Relaxed structures: Pm-3m ZrIr3(111) on P63/mmc Er(0001)

3 cells of ZrIr3(111) on 7 of Er(0001), with [11-2] along [5-4-10]; the film is strained by −2.2% and −2.2% in the plane and +1.1% along its normal. The learned potential PET-MAD placed the film on the substrate, for up to three pairs of terminations. DFT then relaxed up to 6 Å on each side of the interface, with the rest of the substrate held and the rest of the film rigid, and the same atoms of each slab alone.

The interface (35 Er, 54 Ir and 18 Zr atoms), relaxed in r2SCAN+rVV10:
107
Lattice="-1.7842 9.2712 0 -7.1369 -6.1808 0 0 0 40.32" pbc="T T F"
Er -7.136 -2.074 7.395
Er -3.568 -2.074 7.395
Er -5.352 1.017 7.395
Er -1.784 1.017 7.395
Er -7.136 4.107 7.395
Er -3.568 4.107 7.395
Er -1.784 7.198 7.395
Er -7.136 -4.123 10.168
Er -5.352 -1.033 10.168
Er -1.784 -1.033 10.168
Er -7.136 2.058 10.168
Er -3.568 2.058 10.168
Er -5.352 5.148 10.168
Er -1.784 5.148 10.168
Er -7.137 -2.06 13.056
Er -3.568 -2.06 13.056
Er -5.353 1.03 13.056
Er -1.784 1.03 13.056
Er -7.137 4.121 13.056
Er -3.568 4.121 13.056
Er -1.784 7.211 13.056
Er -1.783 5.165 15.711
Er -1.78 -1.013 15.779
Er -3.563 2.038 15.835
Er -7.089 2.114 15.813
Er -5.361 5.19 15.759
Er -7.171 -4.119 15.875
Er -5.399 -1.016 15.902
Er -3.586 4.208 18.523
Er -1.767 7.133 18.495
Er -3.34 -2.177 18.682
Er -7.303 -1.967 18.867
Er -6.949 4.186 18.936
Er -1.904 0.826 18.957
Er -5.435 1.006 18.957
Ir -2.335 5.594 20.599
Ir -5.043 5.186 20.949
Ir -2.207 -1.484 21.07
Ir -6.819 -0.051 21.121
Ir -5.895 2.654 21.149
Ir -3.979 0.529 21.163
Ir -5.939 -4.578 21.404
Ir -7.683 -2.587 21.395
Zr -4.949 -2.006 21.43
Ir -1.359 1.082 21.475
Zr -8.506 2.029 21.457
Zr -3.228 3.12 21.457
Zr -3.768 6.185 23.43
Zr -5.557 1.046 23.467
Ir -4.643 -3.595 23.617
Ir -6.456 -1.51 23.603
Ir -3.746 -1.014 23.611
Ir -1.11 -0.522 23.644
Ir -7.332 3.099 23.628
Ir -4.691 3.641 23.615
Zr -7.336 -4.1 23.73
Ir -8.226 0.502 23.653
Ir -2.897 1.567 23.65
Ir -1.987 4.162 23.653
Ir -7.045 -5.658 25.934
Ir -6.146 -3.067 25.929
Ir -3.467 -2.562 25.882
Ir -5.26 -0.487 25.886
Zr -2.59 0.013 25.948
Ir -7.037 1.56 25.899
Ir -4.386 2.066 25.896
Ir -1.708 2.593 25.94
Zr -6.152 4.139 25.944
Ir -3.484 4.669 25.897
Ir -2.599 7.212 25.901
Zr -7.933 -1.014 25.96
Ir -5.864 -4.617 28.219
Ir -7.649 -2.557 28.219
Zr -4.972 -2.041 28.219
Ir -2.296 -1.527 28.219
Ir -6.755 0.02 28.219
Ir -4.079 0.534 28.219
Ir -1.402 1.05 28.219
Zr -8.54 2.079 28.219
Ir -5.864 2.594 28.219
Zr -3.187 3.109 28.219
Ir -4.971 5.17 28.219
Ir -2.295 5.684 28.219
Zr -7.352 -4.1 30.525
Ir -4.673 -3.59 30.511
Ir -6.459 -1.526 30.511
Ir -3.78 -1.008 30.511
Ir -1.106 -0.495 30.511
Ir -8.241 0.53 30.511
Zr -5.568 1.051 30.525
Ir -2.889 1.56 30.511
Ir -7.348 3.112 30.511
Ir -4.675 3.625 30.511
Ir -1.995 4.142 30.511
Zr -3.783 6.202 30.525
Ir -7.052 -5.646 32.754
Ir -6.16 -3.077 32.755
Ir -3.479 -2.562 32.755
Zr -7.942 -1.014 32.77
Ir -5.267 -0.496 32.754
Zr -2.59 0.017 32.77
Ir -7.047 1.558 32.755
Ir -4.376 2.073 32.755
Ir -1.695 2.588 32.755
Zr -6.158 4.137 32.77
Ir -3.483 4.655 32.754
Ir -2.591 7.224 32.755

The strained slab of Pm-3m ZrIr3(111) alone (54 Ir and 18 Zr atoms), relaxed in r2SCAN+rVV10:
72
Lattice="-1.7842 9.2712 0 -7.1369 -6.1808 0 0 0 25.6" pbc="T T F"
Zr -4.939 -2.052 7.007
Zr -8.507 2.068 7.007
Zr -3.155 3.098 7.007
Ir -5.862 -4.617 7.12
Ir -7.619 -2.578 7.11
Ir -2.266 -1.548 7.11
Ir -6.719 0.018 7.11
Ir -4.077 0.534 7.12
Ir -1.366 1.048 7.11
Ir -5.834 2.573 7.11
Ir -4.935 5.169 7.11
Ir -2.293 5.684 7.12
Ir -4.656 -3.575 9.329
Ir -6.428 -1.536 9.33
Ir -3.775 -1.031 9.329
Ir -1.075 -0.506 9.33
Ir -8.225 0.545 9.329
Ir -2.872 1.575 9.329
Ir -7.343 3.09 9.329
Ir -4.643 3.614 9.33
Ir -1.991 4.12 9.329
Zr -7.333 -4.107 9.361
Zr -5.548 1.043 9.361
Zr -3.764 6.194 9.361
Ir -7.041 -5.653 11.636
Ir -6.147 -3.073 11.636
Ir -3.476 -2.559 11.641
Zr -7.933 -1.015 11.646
Ir -5.257 -0.503 11.636
Zr -2.58 0.015 11.646
Ir -7.045 1.562 11.641
Ir -4.363 2.078 11.636
Ir -1.692 2.592 11.641
Zr -6.149 4.136 11.646
Ir -3.472 4.648 11.636
Ir -2.579 7.228 11.636
Ir -5.851 -4.621 13.944
Ir -7.636 -2.561 13.944
Zr -4.959 -2.045 13.944
Ir -2.284 -1.531 13.944
Ir -6.742 0.016 13.944
Ir -4.067 0.53 13.944
Ir -1.39 1.046 13.944
Zr -8.528 2.075 13.944
Ir -5.852 2.59 13.944
Zr -3.175 3.106 13.944
Ir -4.958 5.167 13.944
Ir -2.282 5.681 13.944
Zr -7.339 -4.103 16.25
Ir -4.66 -3.594 16.236
Ir -6.446 -1.529 16.236
Ir -3.767 -1.012 16.236
Ir -1.094 -0.499 16.236
Ir -8.229 0.527 16.236
Zr -5.555 1.047 16.25
Ir -2.876 1.557 16.236
Ir -7.336 3.108 16.236
Ir -4.662 3.621 16.236
Ir -1.983 4.138 16.236
Zr -3.771 6.198 16.25
Ir -7.039 -5.65 18.479
Ir -6.147 -3.081 18.479
Ir -3.466 -2.566 18.48
Zr -7.93 -1.017 18.494
Ir -5.255 -0.499 18.479
Zr -2.577 0.013 18.494
Ir -7.035 1.555 18.48
Ir -4.363 2.07 18.479
Ir -1.682 2.585 18.48
Zr -6.146 4.133 18.494
Ir -3.471 4.651 18.479
Ir -2.579 7.22 18.479
